Relaxed crystal structures

TlIn4Al5F30 (P-1), relaxed in r2SCAN+rVV10:
{"group": "P-1", "cell": {"a": 4.952, "b": 5.351, "c": 18.31, "alpha": 92.26, "beta": 97.82, "gamma": 89.99}, "sites": [["Tl", "1a", 0, 0, 0], ["In", "2i", 0.5972, 0.6057, 0.1994], ["In", "2i", 0.1996, 0.2023, 0.4005], ["Al", "1e", 0.5, 0.5, 0], ["Al", "2i", 0.1, 0.1059, 0.2016], ["Al", "2i", 0.6989, 0.7022, 0.3996], ["F", "2i", 0.1817, 0.3412, 0.9698], ["F", "2i", 0.6531, 0.2097, 0.0295], ["F", "2i", 0.2011, 0.0624, 0.111], ["F", "2i", 0.7932, 0.9258, 0.1724], ["F", "2i", 0.4079, 0.2861, 0.2292], ["F", "2i", 0.2766, 0.8215, 0.228], ["F", "2i", 0.9215, 0.3884, 0.174], ["F", "2i", 0.7861, 0.6561, 0.3076], ["F", "2i", 0.4047, 0.5589, 0.0913], ["F", "2i", 0.3889, 0.5248, 0.373], ["F", "2i", 0.0086, 0.8793, 0.4271], ["F", "2i", 0.8746, 0.4176, 0.4263], ["F", "2i", 0.5233, 0.9873, 0.3736], ["F", "2i", 0.389, 0.2516, 0.5083], ["F", "2i", 0.0082, 0.151, 0.2928]]}

PbMgIn4Al4F30 (P-1), relaxed in r2SCAN+rVV10:
{"group": "P-1", "cell": {"a": 4.978, "b": 5.376, "c": 18.38, "alpha": 92.16, "beta": 97.69, "gamma": 89.96}, "sites": [["Pb", "1a", 0, 0, 0], ["In", "2i", 0.5977, 0.6134, 0.2004], ["In", "2i", 0.1994, 0.2052, 0.4008], ["Mg", "1e", 0.5, 0.5, 0], ["Al", "2i", 0.0996, 0.1145, 0.2025], ["Al", "2i", 0.6986, 0.705, 0.3999], ["F", "2i", 0.1538, 0.3241, 0.9679], ["F", "2i", 0.6719, 0.1846, 0.0324], ["F", "2i", 0.1951, 0.0718, 0.1087], ["F", "2i", 0.7984, 0.9324, 0.1739], ["F", "2i", 0.4056, 0.2919, 0.2283], ["F", "2i", 0.2791, 0.8343, 0.2279], ["F", "2i", 0.921, 0.3938, 0.175], ["F", "2i", 0.7837, 0.6614, 0.308], ["F", "2i", 0.4026, 0.5711, 0.0964], ["F", "2i", 0.3919, 0.5256, 0.3739], ["F", "2i", 0.0054, 0.8841, 0.4266], ["F", "2i", 0.8772, 0.4226, 0.4261], ["F", "2i", 0.5203, 0.988, 0.3745], ["F", "2i", 0.3868, 0.2516, 0.5081], ["F", "2i", 0.0096, 0.1585, 0.2936]]}

LiBiIn4Al4F30 (P-1), relaxed in r2SCAN+rVV10:
{"group": "P-1", "cell": {"a": 4.971, "b": 5.362, "c": 18.277, "alpha": 92.23, "beta": 97.59, "gamma": 89.96}, "sites": [["Bi", "1a", 0, 0, 0], ["In", "2i", 0.6004, 0.6084, 0.1964], ["In", "2i", 0.202, 0.2045, 0.4016], ["Li", "1e", 0.5, 0.5, 0], ["Al", "2i", 0.1045, 0.1118, 0.2034], ["Al", "2i", 0.6986, 0.7037, 0.3981], ["F", "2i", 0.1471, 0.3145, 0.9681], ["F", "2i", 0.6844, 0.1783, 0.0331], ["F", "2i", 0.2022, 0.067, 0.1054], ["F", "2i", 0.8051, 0.932, 0.1723], ["F", "2i", 0.4132, 0.2845, 0.2269], ["F", "2i", 0.2826, 0.8306, 0.2265], ["F", "2i", 0.9323, 0.3909, 0.174], ["F", "2i", 0.7824, 0.6588, 0.3056], ["F", "2i", 0.4074, 0.5675, 0.0936], ["F", "2i", 0.3909, 0.5248, 0.3727], ["F", "2i", 0.0064, 0.8814, 0.4259], ["F", "2i", 0.876, 0.421, 0.4254], ["F", "2i", 0.522, 0.9884, 0.3733], ["F", "2i", 0.389, 0.2514, 0.5092], ["F", "2i", 0.0121, 0.1564, 0.2939]]}

MgNiIn4Al4F30 (P-1), relaxed in r2SCAN+rVV10:
{"group": "P-1", "cell": {"a": 4.916, "b": 5.305, "c": 18.124, "alpha": 92.44, "beta": 97.88, "gamma": 89.98}, "sites": [["Mg", "1a", 0, 0, 0], ["In", "2i", 0.6028, 0.5976, 0.1999], ["In", "2i", 0.1996, 0.1977, 0.3981], ["Ni", "1e", 0.5, 0.5, 0], ["Al", "2i", 0.0962, 0.0954, 0.1944], ["Al", "2i", 0.7019, 0.6982, 0.4005], ["F", "2i", 0.2033, 0.3115, 0.9695], ["F", "2i", 0.6854, 0.2238, 0.027], ["F", "2i", 0.1699, 0.0425, 0.1022], ["F", "2i", 0.7767, 0.9248, 0.1711], ["F", "2i", 0.4111, 0.2705, 0.2234], ["F", "2i", 0.2678, 0.8066, 0.2233], ["F", "2i", 0.9256, 0.3878, 0.1701], ["F", "2i", 0.7963, 0.648, 0.3082], ["F", "2i", 0.3918, 0.5374, 0.0895], ["F", "2i", 0.3889, 0.5234, 0.3708], ["F", "2i", 0.0152, 0.8736, 0.4282], ["F", "2i", 0.8734, 0.4098, 0.4273], ["F", "2i", 0.5301, 0.9852, 0.3719], ["F", "2i", 0.3908, 0.2518, 0.5074], ["F", "2i", 0.0124, 0.1463, 0.2889]]}

ZnNiIn4Al4F30 (P-1), relaxed in r2SCAN+rVV10:
{"group": "P-1", "cell": {"a": 4.917, "b": 5.313, "c": 18.099, "alpha": 92.41, "beta": 97.78, "gamma": 89.99}, "sites": [["Zn", "1a", 0, 0, 0], ["In", "2i", 0.6041, 0.5987, 0.1991], ["In", "2i", 0.2002, 0.1983, 0.3982], ["Ni", "1e", 0.5, 0.5, 0], ["Al", "2i", 0.0979, 0.0969, 0.1946], ["Al", "2i", 0.702, 0.6988, 0.4001], ["F", "2i", 0.2012, 0.3138, 0.9691], ["F", "2i", 0.6829, 0.222, 0.0275], ["F", "2i", 0.1777, 0.0444, 0.1021], ["F", "2i", 0.7804, 0.9254, 0.1705], ["F", "2i", 0.4125, 0.272, 0.2233], ["F", "2i", 0.2704, 0.8088, 0.2232], ["F", "2i", 0.9274, 0.3881, 0.1698], ["F", "2i", 0.7963, 0.6491, 0.3076], ["F", "2i", 0.3906, 0.5392, 0.0896], ["F", "2i", 0.3894, 0.5237, 0.3707], ["F", "2i", 0.0149, 0.8743, 0.4279], ["F", "2i", 0.8738, 0.4108, 0.4271], ["F", "2i", 0.53, 0.9855, 0.3718], ["F", "2i", 0.3908, 0.2518, 0.5076], ["F", "2i", 0.013, 0.1473, 0.2889]]}

ZnNiIn4Al4F30 (P-1), relaxed in r2SCAN+rVV10:
{"group": "P-1", "cell": {"a": 8.728, "b": 8.488, "c": 7.243, "alpha": 113.08, "beta": 108.6, "gamma": 80.62}, "sites": [["Zn", "1a", 0, 0, 0], ["Ni", "1b", 0, 0, 0.5], ["In", "2i", 0.4016, 0.7967, 0.5987], ["In", "2i", 0.2027, 0.4011, 0.8052], ["Al", "2i", 0.3919, 0.8071, 0.1008], ["Al", "2i", 0.1936, 0.3911, 0.2951], ["F", "2i", 0.2342, 0.9478, 0.0262], ["F", "2i", 0.0481, 0.2361, 0.2056], ["F", "2i", 0.0225, 0.9134, 0.243], ["F", "2i", 0.6448, 0.7493, 0.6219], ["F", "2i", 0.1475, 0.8471, 0.572], ["F", "2i", 0.455, 0.0402, 0.8167], ["F", "2i", 0.3438, 0.5526, 0.387], ["F", "2i", 0.4187, 0.717, 0.84], ["F", "2i", 0.3707, 0.8871, 0.3629], ["F", "2i", 0.4445, 0.3395, 0.8221], ["F", "2i", 0.9585, 0.4545, 0.7765], ["F", "2i", 0.2524, 0.6435, 0.0241], ["F", "2i", 0.1556, 0.1447, 0.5799], ["F", "2i", 0.2297, 0.3136, 0.0418], ["F", "2i", 0.1687, 0.4761, 0.5561]]}

InAlWO6 (P321), relaxed in r2SCAN+rVV10:
{"group": "P321", "cell": {"a": 8.54, "c": 4.612}, "sites": [["W", "1a", 0, 0, 0], ["W", "2d", "1/3", "2/3", 0.5006], ["In", "3e", 0.3643, 0, 0], ["Al", "3f", 0.6974, 0, 0.5], ["O", "6g", 0.1068, 0.2112, 0.7591], ["O", "6g", 0.4078, 0.5276, 0.7239], ["O", "6g", 0.2166, 0.7694, 0.2797]]}

MgNiIn4Al4F30 (P-1), relaxed in r2SCAN+rVV10:
{"group": "P-1", "cell": {"a": 4.913, "b": 5.302, "c": 36.275, "alpha": 92.42, "beta": 97.88, "gamma": 89.98}, "sites": [["Mg", "2i", 0.3081, 0.2947, 0.0495], ["Ni", "2i", 0.7989, 0.7932, 0.0477], ["In", "2i", 0.9067, 0.8902, 0.1485], ["In", "2i", 0.5036, 0.4916, 0.2479], ["In", "2i", 0.1029, 0.0955, 0.3491], ["In", "2i", 0.7008, 0.6984, 0.4496], ["Al", "2i", 0.4011, 0.3883, 0.1463], ["Al", "2i", 0.0052, -0.008, 0.2486], ["Al", "2i", 0.6024, 0.5954, 0.3488], ["Al", "2i", 0.2011, 0.1985, 0.4497], ["F", "2i", 0.4967, 0.6085, 0.0343], ["F", "2i", 0.0998, 0.9798, 0.0619], ["F", "2i", 0.9843, 0.5145, 0.0606], ["F", "2i", 0.6152, 0.0729, 0.0353], ["F", "2i", 0.4766, 0.3355, 0.1003], ["F", "2i", 0.1118, 0.2473, 0.9977], ["F", "2i", 0.0819, 0.2173, 0.1341], ["F", "2i", 0.716, 0.5635, 0.1607], ["F", "2i", 0.5724, 0.0993, 0.1607], ["F", "2i", 0.2301, 0.6802, 0.1337], ["F", "2i", 0.1002, 0.9417, 0.2026], ["F", "2i", 0.7015, 0.8323, 0.0933], ["F", "2i", 0.692, 0.8172, 0.2339], ["F", "2i", 0.3185, 0.1672, 0.2628], ["F", "2i", 0.1765, 0.7037, 0.2623], ["F", "2i", 0.8337, 0.2795, 0.2345], ["F", "2i", 0.6939, 0.5453, 0.3025], ["F", "2i", 0.3158, 0.4398, 0.1933], ["F", "2i", 0.2884, 0.421, 0.3347], ["F", "2i", 0.9163, 0.7696, 0.3631], ["F", "2i", 0.7736, 0.3074, 0.3626], ["F", "2i", 0.4313, 0.8839, 0.3352], ["F", "2i", 0.294, 0.1486, 0.4035], ["F", "2i", 0.9112, 0.042, 0.2946], ["F", "2i", 0.8874, 0.024, 0.4354], ["F", "2i", 0.5148, 0.373, 0.4639], ["F", "2i", 0.3723, 0.9103, 0.4634], ["F", "2i", 0.0299, 0.4866, 0.4359], ["F", "2i", 0.8916, 0.7516, 0.5041], ["F", "2i", 0.5103, 0.6455, 0.3951]]}

MgNiIn4Al4F30 (P-1), relaxed in r2SCAN+rVV10:
{"group": "P-1", "cell": {"a": 4.991, "b": 5.309, "c": 18.522, "alpha": 97.9, "beta": 97.63, "gamma": 90}, "sites": [["Mg", "1a", 0, 0, 0], ["In", "2i", 0.6042, 0.5683, 0.2002], ["In", "2i", 0.1989, 0.1674, 0.3986], ["Ni", "1e", 0.5, 0.5, 0], ["Al", "2i", 0.0984, 0.0667, 0.1946], ["Al", "2i", 0.7014, 0.6686, 0.4012], ["F", "2i", 0.2206, 0.2861, 0.9731], ["F", "2i", 0.7052, 0.2472, 0.0266], ["F", "2i", 0.1582, 0.0551, 0.1021], ["F", "2i", 0.7837, 0.2259, 0.1746], ["F", "2i", 0.4095, 0.9076, 0.2199], ["F", "2i", 0.272, 0.3712, 0.2201], ["F", "2i", 0.9267, 0.7615, 0.1743], ["F", "2i", 0.783, 0.5921, 0.3085], ["F", "2i", 0.4046, 0.559, 0.09], ["F", "2i", 0.3926, 0.4845, 0.3747], ["F", "2i", 0.0105, 0.8537, 0.4266], ["F", "2i", 0.8755, 0.3895, 0.4257], ["F", "2i", 0.5274, 0.9462, 0.3751], ["F", "2i", 0.3812, 0.2538, 0.5069], ["F", "2i", 0.0292, 0.0822, 0.2896]]}

MgNiIn4Al4F30 (P-1), no spin, relaxed in r2SCAN+rVV10:
{"group": "P-1", "cell": {"a": 4.955, "b": 5.303, "c": 18.482, "alpha": 99.17, "beta": 97.72, "gamma": 89.99}, "sites": [["Mg", "1a", 0, 0, 0], ["In", "2i", 0.6045, 0.5465, 0.1992], ["In", "2i", 0.1978, 0.1581, 0.398], ["Ni", "1e", 0.5, 0.5, 0], ["Al", "2i", 0.0976, 0.0444, 0.1934], ["Al", "2i", 0.701, 0.6599, 0.401], ["F", "2i", 0.3134, 0.2061, 0.9734], ["F", "2i", 0.7941, 0.3313, 0.0298], ["F", "2i", 0.1651, 0.0301, 0.1013], ["F", "2i", 0.7803, 0.2002, 0.1717], ["F", "2i", 0.4105, 0.8885, 0.2201], ["F", "2i", 0.27, 0.3524, 0.2204], ["F", "2i", 0.926, 0.7364, 0.1708], ["F", "2i", 0.7855, 0.5752, 0.3079], ["F", "2i", 0.3958, 0.5257, 0.0893], ["F", "2i", 0.3895, 0.475, 0.3738], ["F", "2i", 0.0128, 0.8459, 0.4269], ["F", "2i", 0.8732, 0.3817, 0.426], ["F", "2i", 0.5286, 0.9362, 0.3741], ["F", "2i", 0.3834, 0.254, 0.5068], ["F", "2i", 0.023, 0.0638, 0.2884]]}
